Relaxed surfaces of Ba3Al12S20 (Pmn21)

Miller indices refer to the conventional cell with roughly a = 14.9 Å, b = 18.6 Å, c = 5.9 Å. A slab's termination, or an adsorbate's site, needn't be the most stable one. Unless it was free, the lattice is the bulk crystal's, which may come from another functional.

A (010) slab with NH added as an adsorbate (Al24Ba6HNS40), relaxed in RPBE with the first 53 atoms held:
72
Lattice="6.0741 0 0 0 15.082 0 0 0 32.8754" pbc="T T F"
S 2.946 3.32 6.421
S 2.946 11.762 6.421
Al 0.918 3.484 7.197
Al 0.918 11.598 7.197
Ba 3.504 7.541 7.516
Al 3.642 1.387 7.591
S 5.948 1.644 7.573
S 0.236 5.67 7.586
S 0.236 9.412 7.586
S 5.948 13.438 7.573
Al 3.642 13.695 7.591
Al 0.623 5.719 9.829
Al 0.623 9.363 9.829
S 3.105 1.709 9.876
S 3.105 13.373 9.876
S 2.887 5.716 10.026
S 2.887 9.366 10.026
Al 3.561 3.697 10.758
Al 3.561 11.385 10.758
S 5.904 3.81 10.892
S 5.904 11.272 10.892
S 6.008 7.541 10.973
Ba 5.875 0 11.12
Ba 2.846 7.541 12.855
S 2.968 0 12.991
S 2.868 3.728 12.993
S 2.868 11.354 12.993
Al 0.532 3.804 13.119
Al 0.532 11.278 13.119
S 5.928 1.827 13.896
S 5.928 13.255 13.896
Al 3.669 1.827 14.107
S 0.037 5.761 14.084
S 0.037 9.321 14.084
Al 3.669 13.255 14.107
S 3.074 1.78 16.291
Al 0.632 5.714 16.268
Al 0.632 9.368 16.268
S 3.074 13.302 16.291
S 2.891 5.714 16.479
S 2.891 9.368 16.479
Al 3.569 3.737 17.256
Al 3.569 11.345 17.256
S 5.905 3.813 17.382
S 6.005 7.541 17.385
S 5.905 11.269 17.382
Ba 5.883 0 17.52
Ba 2.838 7.541 19.255
S 2.971 0 19.402
S 2.867 3.731 19.484
S 2.867 11.351 19.484
Al 0.524 3.844 19.617
Al 0.524 11.238 19.617
S 5.925 1.784 20.267
S 5.924 13.297 20.266
Al 3.659 1.826 20.524
Al 3.658 13.257 20.523
S 0.014 5.736 20.59
S 0.009 9.346 20.588
S 3.212 1.804 22.749
S 3.215 13.275 22.749
S 2.899 5.802 22.903
Al 0.61 5.873 22.887
Al 0.611 9.209 22.883
S 2.901 9.277 22.883
Ba 0.352 15.074 22.854
Al 3.922 3.935 23.203
Al 3.923 11.142 23.198
N 0.111 7.542 23.437
H 5.236 7.541 23.824
S 5.963 3.925 23.957
S 5.963 11.157 23.955

A (010) slab with NH added as an adsorbate (Al24Ba6HNS40), relaxed in RPBE with the first 53 atoms held:
72
Lattice="6.0741 0 0 0 15.082 0 0 0 32.8754" pbc="T T F"
S 2.946 3.32 6.421
S 2.946 11.762 6.421
Al 0.918 3.484 7.197
Al 0.918 11.598 7.197
Ba 3.504 7.541 7.516
Al 3.642 1.387 7.591
S 5.948 1.644 7.573
S 0.236 5.67 7.586
S 0.236 9.412 7.586
S 5.948 13.438 7.573
Al 3.642 13.695 7.591
Al 0.623 5.719 9.829
Al 0.623 9.363 9.829
S 3.105 1.709 9.876
S 3.105 13.373 9.876
S 2.887 5.716 10.026
S 2.887 9.366 10.026
Al 3.561 3.697 10.758
Al 3.561 11.385 10.758
S 5.904 3.81 10.892
S 5.904 11.272 10.892
S 6.008 7.541 10.973
Ba 5.875 0 11.12
Ba 2.846 7.541 12.855
S 2.968 0 12.991
S 2.868 3.728 12.993
S 2.868 11.354 12.993
Al 0.532 3.804 13.119
Al 0.532 11.278 13.119
S 5.928 1.827 13.896
S 5.928 13.255 13.896
Al 3.669 1.827 14.107
S 0.037 5.761 14.084
S 0.037 9.321 14.084
Al 3.669 13.255 14.107
S 3.074 1.78 16.291
Al 0.632 5.714 16.268
Al 0.632 9.368 16.268
S 3.074 13.302 16.291
S 2.891 5.714 16.479
S 2.891 9.368 16.479
Al 3.569 3.737 17.256
Al 3.569 11.345 17.256
S 5.905 3.813 17.382
S 6.005 7.541 17.385
S 5.905 11.269 17.382
Ba 5.883 0 17.52
Ba 2.838 7.541 19.255
S 2.971 0 19.402
S 2.867 3.731 19.484
S 2.867 11.351 19.484
Al 0.524 3.844 19.617
Al 0.524 11.238 19.617
S 5.993 1.798 20.231
S 5.993 13.285 20.23
Al 3.855 1.426 20.926
Al 3.855 13.655 20.925
S 6.026 5.288 21.277
S 6.027 9.795 21.279
N 4.288 -0.001 22.113
Ba 0.774 -0.001 22.728
S 2.89 2.621 22.678
S 2.891 12.46 22.677
Al 1.454 4.447 22.94
Al 1.455 10.634 22.943
Al 4.47 4.33 22.983
Al 4.471 10.753 22.987
H 3.935 -0.001 23.071
S 3.021 5.954 23.34
S 3.022 9.131 23.352
S 6.038 3.573 24.357
S 6.039 11.512 24.359
